Relaxed structures from a DFT study of interstitial H in amorphous InGaZnO4 of low density (5.53 g/cm³)

They can include metastable forms and reference structures, such as a clean host or a free molecule. Learned potentials proposed many of the starting structures, and made any amorphous part.

A periodic cell (Ga24HIn24O96Zn24, charge +1), relaxed in HSE06:
169
Lattice="13.19 0 0 0 13.19 0 0 0 13.19" pbc="T T T"
O 1.633 3.643 0.043
In 8.014 4.722 0.169
Zn 8.535 7.619 0.195
O 5.674 0.842 0.277
O 11.284 11.673 0.341
In 11.378 4.682 0.365
Ga 3.137 7.21 0.509
Zn 12.042 7.926 0.532
O 0.301 0.74 0.576
O 10.009 8.794 0.634
Ga 5.792 9.336 0.624
Zn 9.424 12.577 0.598
O 9.904 1.251 0.713
O 4.414 3.673 0.697
O 4.663 7.961 1.179
O 7.393 3.011 1.281
Zn 11.732 1.242 1.461
O 7.696 6.4 1.562
O 0.663 11.151 1.6
Zn 1.386 4.535 1.748
O 9.753 4.661 1.702
O 2.241 6.36 1.818
O 3.348 12.737 1.784
O 12.71 4.728 2.013
Ga 12.07 11.306 1.972
O 8.695 11.489 1.997
Zn 1.439 12.982 1.958
In 6.435 1.276 2.145
O 12.906 7.893 2.235
O 6.744 9.136 2.278
In 9.17 2.705 2.445
Ga 4.218 3.752 2.507
In 9.082 9.545 2.481
In 5.986 7.036 2.643
O 11.624 12.853 2.919
O 11.226 2.469 2.987
O 2.513 3.729 3.088
O 5.31 5.108 3.11
Ga 1.202 7.205 3.067
O 11.113 10.229 3.128
O 6.06 12.664 3.157
O 8.183 1.133 3.293
In 9.132 5.929 3.343
Ga 4.271 12.381 3.297
O 5.117 2.362 3.351
O 9.736 7.882 3.465
O 0.934 0.826 3.557
Ga 11.969 4.092 3.551
Zn 11.635 8.376 3.595
In 8.065 12.361 3.776
Ga 6.055 9.892 3.862
O 4.407 10.676 3.932
Zn 12.28 1.133 4.079
O 8.37 3.991 4.144
O 2.057 8.421 4.167
Ga 6.598 4.528 4.343
O 10.896 5.29 4.394
O 7.14 6.385 4.395
O 0.848 5.977 4.491
O 7.671 10.392 4.52
Zn 11.06 11.698 4.477
O 5.314 8.341 4.603
O 3.642 0.168 4.75
Zn 1.623 4.174 4.705
Ga 1.938 0.908 5.007
O 13.025 3.37 4.966
Zn 3.464 9.34 4.992
In 4.739 1.996 5.347
O 12.462 8.121 5.356
O 9.366 12.13 5.442
Zn 12.058 6.2 5.62
Zn 1.208 7.555 5.666
O 2.545 2.551 5.842
O 5.795 3.718 5.774
Ga 6.417 7.435 5.8
O 11.627 1.171 5.876
O 12.039 11.163 5.983
Zn 9.075 3.811 6.172
O 1.641 12.972 6.418
Ga 12.226 2.782 6.555
O 7.834 8.317 6.57
In 8.335 10.461 6.623
In 11.738 9.269 6.843
O 3.142 10.258 6.835
In 10.004 0.346 6.896
O 5.065 0.699 6.938
O 8.066 5.343 6.865
In 3.593 12.357 6.901
O 8.738 2.016 7.003
O 10.881 3.864 7.148
O 5.388 6.655 7.071
O 10.645 6.816 7.104
O 6.458 11.217 7.205
Zn 6.202 4.895 7.309
O 13.091 5.695 7.404
Ga 8.818 6.939 7.396
O 1.841 7.701 7.425
In 13.181 12.125 7.373
Ga 2.003 2.835 7.657
O 9.953 9.659 7.747
O 0.241 2.359 7.924
Ga 1.962 9.419 8.033
O 0.137 10.011 8.035
Zn 6.899 12.924 7.976
O 2.354 4.556 8.143
Ga 11.398 5.398 8.061
O 8.809 12.382 8.226
Ga 1.428 6.159 8.411
O 11.555 13.157 8.383
Zn 5.052 1.986 8.517
Zn 5.568 10.332 8.582
O 3.112 1.836 8.74
Zn 4.97 7.318 8.844
O 5.464 3.909 8.852
In 8.232 2.272 8.984
O 4.155 11.803 8.988
O 1.134 12.613 9.095
O 6.553 1.097 9.237
O 8.863 7.358 9.189
Zn 3.76 4.713 9.498
O 3.226 6.648 9.521
Ga 9.957 8.909 9.472
H 4.546 12.557 9.459
In 13.009 0.973 9.581
O 8.23 4.213 9.561
O 5.777 8.899 9.642
O 11.676 8.203 9.837
O 11.248 5.328 9.871
O 1.988 9.591 9.869
In 10.044 12.541 10.002
O 6.021 6.288 10.159
O 0.776 6.573 10.208
In 12.98 9.876 10.234
O 11.046 10.729 10.248
O 9.342 1.294 10.347
Ga 6.576 4.592 10.26
In 2.446 11.683 10.525
Ga 2.896 1.777 10.579
Zn 9.471 5.236 10.67
Ga 12.186 6.663 10.739
In 7.339 7.805 10.673
O 8.883 9.337 10.912
O 1.093 1.889 10.988
O 3.644 3.41 11.012
Ga 2.337 7.199 11.036
O 3.567 0.225 11.227
O 11.687 0.538 11.163
O 0.559 11.429 11.497
O 6.608 3.976 11.946
O 8.436 6.344 11.931
In 10.304 2.02 11.986
O 9.016 11.832 11.991
Zn 7.509 10.68 12.123
O 9.748 4.001 12.246
In 10.479 10.143 12.234
O 3.239 6.01 12.283
O 12.549 9.258 12.387
O 3.063 11.009 12.442
O 11.895 6.393 12.529
Zn 12.63 12.646 12.451
Ga 3.256 4.207 12.602
O 2.138 8.273 12.555
O 7.052 8.74 12.633
Ga 0.573 2.273 12.713
Zn 5.839 2.614 12.912
O 12.054 2.828 12.931
In 1.266 10.151 13.064
O 5.849 11.021 13.139
In 4.337 12.505 13.089

A periodic cell (Ga24HIn24O96Zn24, charge -1), relaxed in r2SCAN:
169
Lattice="13.19 0 0 0 13.19 0 0 0 13.19" pbc="T T T"
O 5.96 11.134 0.068
In 8.044 4.777 0.173
Zn 8.364 7.71 0.244
O 5.673 0.93 0.336
O 11.376 11.726 0.341
In 11.405 4.722 0.383
Zn 12.938 7.753 0.375
Ga 3.141 7.208 0.476
O 0.352 0.737 0.567
Ga 5.716 9.427 0.65
Zn 9.474 12.602 0.637
O 4.401 3.804 0.662
O 9.692 8.977 0.671
O 9.873 1.301 0.778
O 4.588 8.052 1.215
O 7.416 3.07 1.295
Zn 11.759 1.248 1.427
O 7.655 6.422 1.59
O 0.735 11.198 1.643
Zn 1.416 4.488 1.747
O 9.776 4.708 1.711
O 2.384 6.268 1.832
O 3.371 12.708 1.786
O 12.761 4.807 2.01
Ga 12.123 11.333 1.976
Zn 1.482 13.05 1.982
O 8.789 11.608 2.112
In 6.489 1.31 2.191
O 13.158 7.869 2.246
O 6.734 9.174 2.275
In 9.204 2.73 2.457
Ga 4.232 3.814 2.485
In 9.085 9.625 2.587
In 5.958 7.101 2.683
O 11.617 12.845 2.947
O 11.264 2.482 2.977
O 2.528 3.644 3.061
Ga 1.452 7.198 3.119
O 11.218 10.215 3.141
O 5.251 5.192 3.162
O 6.101 12.704 3.22
Ga 4.299 12.397 3.323
O 8.196 1.219 3.414
O 5.276 2.543 3.382
In 9.158 5.976 3.38
Ga 11.992 4.103 3.507
O 9.817 7.915 3.487
Zn 11.736 8.338 3.48
O 0.925 0.849 3.571
Ga 6.102 9.938 3.882
O 4.443 10.684 3.924
In 8.123 12.432 3.887
Zn 12.275 1.103 4.075
O 8.414 4.018 4.152
O 2.261 8.473 4.166
Ga 6.587 4.478 4.295
O 11.008 5.378 4.362
O 7.176 6.365 4.397
O 7.755 10.379 4.515
Zn 11.167 11.646 4.544
O 3.641 0.329 4.599
O 1.09 6.012 4.56
O 5.391 8.369 4.637
Zn 1.739 4.153 4.73
O 13.08 3.455 4.907
Ga 1.956 0.921 5.024
Zn 3.588 9.415 5.156
O 12.57 8.138 5.282
In 4.776 1.968 5.366
Zn 12.409 6.164 5.422
O 9.45 12.099 5.516
Zn 1.332 7.772 5.684
O 11.578 1.219 5.838
O 2.592 2.598 5.824
O 5.903 3.67 5.796
Ga 6.468 7.398 5.811
O 12.079 11.125 6.104
Zn 9.053 3.783 6.158
Ga 12.249 2.822 6.452
O 1.596 13.083 6.484
O 7.851 8.297 6.631
In 8.385 10.454 6.687
O 8.131 5.352 6.904
In 11.735 9.139 6.87
O 3.274 10.203 6.926
In 10.077 0.315 6.994
O 4.935 0.679 6.986
O 8.82 2.02 7.026
O 10.9 3.939 7.022
O 5.395 6.553 7.001
O 10.682 6.983 7.112
O 6.545 11.189 7.236
Zn 6.266 4.834 7.328
O 13.169 5.746 7.314
In 3.408 12.393 7.412
Ga 8.846 6.954 7.461
O 1.861 7.814 7.464
In 0.015 12.13 7.542
Ga 2.026 2.812 7.635
O 0.262 2.411 7.777
Ga 11.447 5.485 7.829
O 9.961 9.629 7.827
O 2.401 4.54 8.09
Ga 1.955 9.579 8.169
O 0.026 9.851 8.183
Zn 6.816 12.797 8.194
Ga 1.535 6.193 8.343
O 8.856 12.417 8.355
O 11.673 0.037 8.502
Zn 4.993 1.886 8.571
Zn 5.442 10.329 8.552
Zn 4.955 7.26 8.737
O 1.766 11.623 8.694
O 3.022 1.715 8.775
O 5.442 3.834 8.838
In 8.275 2.214 9.005
O 4.419 11.803 9.192
O 6.558 1.113 9.26
O 8.951 7.23 9.299
Zn 3.769 4.704 9.485
O 3.245 6.611 9.456
O 5.779 8.812 9.495
In 12.265 1.9 9.648
O 8.235 4.192 9.55
Ga 9.959 8.934 9.568
O 11.278 5.254 9.752
H 11.522 4.287 9.931
O 11.632 8.118 9.957
O 6.026 6.227 10.075
O 0.817 6.473 10.148
O 1.998 9.174 10.072
Ga 6.552 4.521 10.23
In 10.037 12.526 10.158
In 13.001 9.824 10.329
O 11.034 10.643 10.339
O 9.144 1.232 10.54
Ga 2.752 1.767 10.616
Zn 9.321 5.413 10.591
In 2.798 11.589 10.559
Ga 12.284 6.614 10.725
In 7.251 7.815 10.65
O 0.938 1.861 10.941
Ga 2.312 7.415 10.89
O 8.757 9.364 10.894
O 3.577 3.408 10.986
O 11.545 0.477 11.286
O 0.751 11.457 11.412
O 3.359 0.283 11.473
O 6.631 3.992 11.948
In 10.258 2.082 12.025
O 8.386 6.424 11.973
Zn 7.54 10.628 12.144
O 9.039 11.799 12.085
O 9.819 4.148 12.178
O 3.265 6.125 12.175
Zn 12.748 12.664 12.344
In 10.508 10.125 12.361
Ga 3.229 4.307 12.538
O 12.162 6.33 12.511
O 12.592 9.316 12.463
O 3.282 10.836 12.485
O 6.851 8.736 12.582
Ga 0.566 2.28 12.692
O 1.86 8.183 12.718
Zn 5.826 2.684 12.95
O 12.044 2.805 13.068
In 1.372 10.258 13.097
In 4.389 12.548 13.133
O 1.608 3.703 13.174

A periodic cell (Ga24HIn24O96Zn24, charge -1), relaxed in HSE06:
169
Lattice="13.19 0 0 0 13.19 0 0 0 13.19" pbc="T T T"
O 5.941 11.109 0.039
In 8.042 4.763 0.168
Zn 8.374 7.697 0.229
O 5.675 0.92 0.347
O 11.377 11.714 0.348
In 11.399 4.722 0.385
Zn 12.908 7.762 0.381
Ga 3.14 7.219 0.479
O 0.35 0.748 0.568
O 9.69 8.984 0.649
Ga 5.732 9.408 0.639
Zn 9.48 12.596 0.641
O 4.393 3.798 0.663
O 9.881 1.298 0.777
O 4.606 8.036 1.205
O 7.422 3.064 1.296
Zn 11.759 1.257 1.428
O 7.66 6.408 1.578
O 0.733 11.196 1.62
Zn 1.414 4.514 1.742
O 9.775 4.701 1.709
O 2.36 6.304 1.833
O 3.38 12.693 1.776
O 12.751 4.8 2.002
Ga 12.129 11.337 1.98
Zn 1.488 13.049 1.981
O 8.795 11.601 2.128
In 6.487 1.312 2.194
O 13.134 7.871 2.251
O 6.742 9.162 2.265
In 9.201 2.726 2.454
Ga 4.236 3.811 2.484
In 9.1 9.626 2.558
In 5.973 7.085 2.667
O 11.256 2.49 2.974
O 11.636 12.843 2.957
O 2.534 3.687 3.061
O 5.275 5.181 3.143
Ga 1.427 7.214 3.126
O 11.216 10.222 3.142
O 6.109 12.71 3.22
Ga 4.311 12.398 3.312
O 8.2 1.205 3.39
O 5.259 2.525 3.372
In 9.156 5.97 3.364
Ga 11.982 4.112 3.5
O 9.798 7.913 3.451
Zn 11.721 8.346 3.494
O 0.935 0.842 3.58
Ga 6.1 9.916 3.865
O 4.457 10.686 3.913
In 8.12 12.43 3.887
Zn 12.283 1.122 4.068
O 8.415 4.016 4.146
O 2.23 8.479 4.182
Ga 6.597 4.477 4.292
O 11.001 5.395 4.338
O 7.178 6.359 4.384
O 7.734 10.387 4.514
Zn 11.164 11.653 4.549
O 3.642 0.336 4.57
O 1.058 6.025 4.559
O 5.393 8.356 4.618
Zn 1.72 4.16 4.723
O 13.064 3.458 4.897
Ga 1.967 0.909 5.029
Zn 3.566 9.436 5.133
O 12.541 8.155 5.304
In 4.755 1.97 5.355
Zn 12.371 6.18 5.44
O 9.432 12.093 5.528
Zn 1.308 7.757 5.696
O 11.581 1.221 5.834
O 2.585 2.594 5.82
O 5.887 3.664 5.774
Ga 6.461 7.384 5.795
O 12.079 11.154 6.12
Zn 9.055 3.773 6.179
Ga 12.251 2.82 6.448
O 1.611 13.07 6.483
O 7.858 8.27 6.599
In 8.379 10.399 6.638
O 8.115 5.338 6.904
In 11.739 9.181 6.877
O 3.232 10.218 6.908
In 10.109 0.303 7.001
O 4.883 0.684 6.967
O 10.916 3.953 7.006
O 5.398 6.559 7
O 8.862 2.011 7.06
O 10.674 6.961 7.119
Zn 6.241 4.824 7.316
O 13.164 5.764 7.328
O 6.616 11.175 7.31
In 3.408 12.373 7.415
Ga 8.844 6.933 7.452
O 1.855 7.818 7.472
In 0.032 12.148 7.545
Ga 2.03 2.819 7.633
O 0.269 2.422 7.763
Ga 11.452 5.48 7.846
O 9.952 9.624 7.811
O 2.392 4.55 8.085
Ga 1.945 9.582 8.172
O 0.022 9.866 8.188
Zn 6.92 12.787 8.235
Ga 1.532 6.201 8.353
O 8.92 12.477 8.409
O 11.712 0.054 8.495
Zn 5.001 1.87 8.553
Zn 5.482 10.348 8.622
O 1.761 11.632 8.702
O 3.025 1.747 8.787
O 5.435 3.832 8.84
Zn 4.961 7.245 8.753
In 8.32 2.191 9.033
O 6.581 1.125 9.23
O 4.398 11.788 9.196
O 8.944 7.233 9.283
Zn 3.756 4.692 9.483
O 3.24 6.611 9.471
O 5.8 8.794 9.505
In 12.262 1.921 9.645
O 8.232 4.166 9.556
Ga 9.951 8.925 9.555
O 11.282 5.258 9.763
H 11.525 4.3 9.943
O 11.625 8.127 9.967
O 6.044 6.211 10.077
O 1.973 9.171 10.067
Ga 6.552 4.502 10.227
O 0.81 6.479 10.157
In 10.057 12.543 10.196
In 12.994 9.832 10.326
O 11.034 10.649 10.345
O 9.121 1.225 10.603
Ga 2.75 1.78 10.621
Zn 9.318 5.38 10.597
In 7.264 7.795 10.648
In 2.781 11.62 10.559
Ga 12.282 6.625 10.732
Ga 2.302 7.422 10.893
O 8.757 9.352 10.882
O 0.942 1.866 10.952
O 3.569 3.415 10.999
O 11.546 0.481 11.293
O 0.741 11.455 11.409
O 3.37 0.295 11.466
O 6.639 3.979 11.946
In 10.271 2.085 12.035
O 8.39 6.406 11.968
Zn 7.541 10.612 12.128
O 9.045 11.78 12.094
O 9.818 4.138 12.195
O 3.249 6.127 12.19
In 10.515 10.127 12.352
Zn 12.747 12.667 12.352
Ga 3.224 4.313 12.545
O 12.142 6.332 12.514
O 12.596 9.316 12.455
O 3.261 10.867 12.466
O 6.861 8.72 12.573
Ga 0.563 2.289 12.693
O 1.88 8.204 12.714
Zn 5.821 2.68 12.959
O 12.045 2.818 13.067
In 1.372 10.262 13.078
In 4.393 12.546 13.126
O 1.612 3.7 13.183

A periodic cell (Ga24HIn24O96Zn24, charge -1), relaxed in r2SCAN:
169
Lattice="13.19 0 0 0 13.19 0 0 0 13.19" pbc="T T T"
O 5.912 11.108 0.03
In 4.336 12.524 0.01
In 8.005 4.759 0.18
Zn 8.488 7.665 0.171
O 5.636 0.901 0.396
In 11.357 4.751 0.394
O 11.358 11.683 0.37
Ga 3.146 7.234 0.478
Zn 12.089 7.946 0.57
O 10.005 8.764 0.647
Ga 5.77 9.397 0.64
O 10.051 1.329 0.718
O 4.424 3.748 0.686
Zn 9.585 12.646 0.696
O 0.295 0.569 0.75
O 4.63 8.041 1.206
Zn 12.026 1.578 1.312
O 7.431 3.005 1.268
O 7.672 6.429 1.548
Zn 1.401 4.441 1.686
O 9.756 4.683 1.733
O 2.329 6.272 1.791
O 0.684 11.042 1.764
O 3.356 12.611 1.878
O 12.741 4.72 2.023
Ga 12.084 11.344 2.042
O 8.73 11.486 1.97
Zn 1.457 12.951 2.026
In 6.48 1.287 2.233
O 12.957 7.801 2.263
O 6.758 9.175 2.276
In 9.247 2.67 2.392
Ga 4.214 3.823 2.492
In 9.107 9.523 2.515
In 5.98 7.086 2.662
O 11.305 2.461 2.952
O 2.508 3.61 3.049
Ga 1.298 7.136 3.044
O 11.144 10.118 3.121
O 11.453 12.703 3.123
O 5.207 5.217 3.152
O 8.279 1.104 3.288
O 6.107 12.674 3.26
O 5.38 2.644 3.428
In 9.129 5.895 3.409
Ga 4.304 12.363 3.412
O 9.766 7.833 3.495
O 0.857 0.779 3.618
Ga 12.007 4.074 3.57
Zn 11.676 8.3 3.635
In 8.173 12.333 3.803
Ga 6.101 9.919 3.892
Zn 12.182 1.012 4.054
O 8.369 3.921 4.127
O 2.213 8.347 4.136
O 4.444 10.666 4.073
Ga 6.538 4.395 4.244
O 7.174 6.29 4.376
O 3.671 0.477 4.53
O 10.928 5.25 4.452
O 0.946 5.921 4.493
O 7.76 10.343 4.506
O 5.415 8.307 4.583
Zn 11.091 11.484 4.599
Zn 1.665 4.106 4.699
Ga 1.954 0.911 4.996
O 13.041 3.393 5.002
Zn 3.592 9.226 5.141
In 4.751 2.046 5.394
O 12.534 8.02 5.368
O 9.405 12.058 5.534
Zn 12.236 6.08 5.618
Zn 1.31 7.575 5.617
O 5.853 3.736 5.829
Ga 6.508 7.364 5.774
O 11.591 1.169 5.881
O 2.513 2.581 5.897
O 12.114 10.904 6.043
Zn 9.061 3.772 6.11
O 1.658 12.915 6.367
O 7.913 8.275 6.537
Ga 12.226 2.765 6.561
In 8.359 10.423 6.691
In 10.003 0.326 6.949
O 8.173 5.35 6.898
O 4.924 0.821 7.048
O 8.704 1.996 6.952
O 5.43 6.605 7.019
In 11.838 9.021 7.018
O 10.739 6.853 7.148
O 3.446 9.675 7.066
O 10.824 3.788 7.173
Zn 6.31 4.896 7.33
O 6.523 11.182 7.266
O 13.08 5.422 7.412
Ga 8.893 6.962 7.438
In 0.026 12.005 7.352
O 1.5 7.599 7.462
Ga 1.982 2.868 7.706
O 10.01 9.633 7.794
In 3.2 12.982 7.774
O 0.246 2.308 7.925
Ga 11.357 5.325 8.051
O 2.394 4.536 8.234
Ga 2.063 9.194 8.166
O 0.281 9.984 8.159
Zn 5.114 10.244 8.233
Zn 6.839 12.766 8.219
O 8.841 12.412 8.346
O 11.642 13.057 8.382
Ga 1.349 6.055 8.456
Zn 5.134 2.058 8.561
Zn 4.985 7.366 8.74
O 3.091 1.78 8.799
In 8.257 2.284 8.946
O 5.486 3.94 8.863
O 1.335 12.624 9.023
O 4.011 11.633 9.066
O 8.885 7.38 9.236
O 6.596 1.096 9.296
O 3.23 6.73 9.432
O 5.82 8.947 9.431
Zn 3.838 4.854 9.534
Ga 9.975 8.965 9.54
In 13.068 0.893 9.577
O 8.236 4.228 9.576
O 11.705 8.199 9.807
O 11.179 5.371 9.858
O 2.028 9.254 10.042
O 5.992 6.31 10.117
In 10.082 12.55 10.079
O 0.79 6.585 10.221
O 9.464 1.381 10.29
Ga 6.592 4.63 10.281
In 13.017 9.848 10.32
O 11.073 10.705 10.294
In 7.264 7.907 10.616
In 2.639 11.614 10.631
Ga 2.933 1.794 10.705
H 13.169 4.278 10.713
Zn 9.428 5.336 10.668
Ga 12.199 6.647 10.728
Ga 2.347 7.469 10.923
O 1.116 1.847 10.961
O 3.669 3.468 10.989
O 8.876 9.383 10.965
O 11.729 0.495 11.174
O 3.538 0.26 11.413
O 0.671 11.443 11.479
Ga 0.429 3.33 11.841
O 8.357 6.384 11.914
In 10.38 2.074 11.966
O 6.573 4.005 11.969
O 9.064 11.909 12.051
O 9.754 4.058 12.25
O 3.412 6.183 12.163
Zn 7.551 10.756 12.191
In 10.496 10.182 12.31
O 12.55 9.29 12.43
Ga 3.356 4.389 12.549
O 11.879 6.444 12.528
Zn 12.786 12.747 12.506
O 2.021 8.263 12.638
O 7.002 8.794 12.613
O 3.15 10.912 12.554
O 12.157 2.912 12.908
Zn 5.858 2.632 12.963
O 1.663 3.909 13.054
In 1.273 10.178 13.169

A periodic cell (Ga24HIn24O96Zn24, charge -1), relaxed in HSE06:
169
Lattice="13.19 0 0 0 13.19 0 0 0 13.19" pbc="T T T"
O 5.904 11.091 0.008
In 4.346 12.524 0.011
Zn 8.491 7.656 0.146
In 8.004 4.75 0.177
O 5.647 0.892 0.404
In 11.351 4.745 0.402
O 11.357 11.664 0.368
Ga 3.154 7.243 0.478
Zn 12.104 7.944 0.559
O 9.996 8.776 0.628
Ga 5.789 9.386 0.626
O 10.048 1.317 0.723
O 4.417 3.74 0.686
Zn 9.586 12.626 0.693
O 0.286 0.557 0.753
O 4.653 8.03 1.193
Zn 12.019 1.57 1.315
O 7.438 3.003 1.27
O 7.676 6.418 1.531
Zn 1.4 4.478 1.688
O 9.754 4.673 1.735
O 0.688 11.034 1.738
O 2.318 6.312 1.794
O 3.367 12.611 1.873
O 12.731 4.713 2.019
Ga 12.095 11.341 2.035
O 8.74 11.485 2.001
Zn 1.461 12.951 2.025
In 6.48 1.291 2.235
O 12.952 7.806 2.266
O 6.771 9.167 2.263
In 9.244 2.666 2.395
Ga 4.219 3.822 2.489
In 9.129 9.526 2.488
In 5.997 7.075 2.643
O 11.297 2.466 2.954
O 2.515 3.65 3.05
O 5.233 5.208 3.126
Ga 1.293 7.162 3.056
O 11.147 10.126 3.12
O 11.487 12.703 3.118
O 8.278 1.094 3.271
O 6.107 12.69 3.263
O 5.366 2.632 3.42
In 9.127 5.892 3.394
Ga 4.311 12.364 3.408
O 9.755 7.832 3.459
O 0.87 0.772 3.633
Ga 11.998 4.081 3.568
Zn 11.667 8.302 3.628
In 8.155 12.335 3.81
Ga 6.098 9.9 3.871
Zn 12.192 1.023 4.056
O 8.366 3.919 4.125
O 4.454 10.665 4.056
Ga 6.545 4.397 4.238
O 2.188 8.36 4.167
O 10.919 5.264 4.429
O 7.179 6.286 4.36
O 3.674 0.471 4.528
O 0.924 5.935 4.485
O 7.729 10.359 4.516
O 5.417 8.294 4.559
Zn 11.086 11.499 4.589
Zn 1.648 4.116 4.694
Ga 1.964 0.897 5.008
O 13.027 3.399 4.998
Zn 3.587 9.241 5.138
In 4.733 2.053 5.381
O 12.503 8.039 5.385
O 9.392 12.052 5.538
Zn 12.173 6.104 5.639
Zn 1.276 7.552 5.63
O 5.833 3.737 5.806
Ga 6.503 7.355 5.755
O 11.585 1.173 5.881
O 2.505 2.577 5.897
O 12.118 10.956 6.048
Zn 9.051 3.762 6.133
O 1.675 12.914 6.386
O 7.918 8.256 6.505
Ga 12.223 2.764 6.557
In 8.346 10.385 6.657
In 10.019 0.313 6.949
O 8.151 5.338 6.9
O 4.889 0.85 7.036
O 8.733 1.985 6.988
O 5.431 6.616 7.01
In 11.837 9.088 6.996
O 10.722 6.827 7.148
O 3.445 9.677 7.074
O 10.835 3.795 7.168
Zn 6.28 4.895 7.317
O 6.567 11.163 7.326
O 13.071 5.445 7.422
Ga 8.883 6.944 7.424
In 0.043 12.02 7.366
O 1.527 7.593 7.468
Ga 1.982 2.868 7.704
O 10.006 9.633 7.777
In 3.205 13 7.79
O 0.245 2.315 7.921
Ga 11.356 5.322 8.063
O 2.377 4.535 8.237
Ga 2.061 9.192 8.165
O 0.278 9.991 8.152
Zn 5.11 10.248 8.257
Zn 6.906 12.741 8.275
O 8.889 12.455 8.384
O 11.668 13.073 8.379
Ga 1.342 6.058 8.463
Zn 5.146 2.054 8.555
O 3.088 1.789 8.807
Zn 4.987 7.353 8.75
O 5.481 3.939 8.866
In 8.279 2.25 8.973
O 1.336 12.646 9.031
O 3.989 11.641 9.071
O 8.868 7.397 9.207
O 6.603 1.095 9.295
O 5.818 8.936 9.442
Zn 3.824 4.839 9.534
O 3.231 6.721 9.451
Ga 9.973 8.95 9.523
In 13.075 0.91 9.575
O 8.236 4.19 9.583
O 11.698 8.202 9.83
O 11.176 5.377 9.864
O 2.004 9.243 10.035
O 6.017 6.3 10.109
In 10.115 12.56 10.099
O 0.783 6.584 10.226
O 9.455 1.368 10.343
Ga 6.598 4.618 10.279
In 13.016 9.843 10.316
O 11.086 10.714 10.296
In 7.273 7.898 10.601
In 2.634 11.644 10.637
Ga 2.925 1.803 10.709
Zn 9.431 5.287 10.681
Ga 12.196 6.645 10.738
H 13.141 4.298 10.751
O 1.111 1.875 10.948
Ga 2.34 7.47 10.922
O 3.665 3.468 11.001
O 8.89 9.371 10.952
O 11.745 0.51 11.168
O 3.532 0.275 11.425
O 0.672 11.434 11.468
Ga 0.424 3.334 11.861
O 8.362 6.366 11.904
In 10.384 2.068 11.991
O 6.584 3.995 11.966
O 9.072 11.887 12.051
O 3.399 6.179 12.178
Zn 7.547 10.746 12.161
O 9.756 4.042 12.271
In 10.504 10.174 12.293
O 12.561 9.29 12.423
O 11.875 6.431 12.536
O 3.141 10.942 12.543
Zn 12.783 12.736 12.503
Ga 3.35 4.389 12.556
O 2.049 8.281 12.632
O 7.007 8.788 12.59
O 12.149 2.914 12.918
Zn 5.857 2.631 12.972
O 1.662 3.911 13.064
In 1.282 10.183 13.15
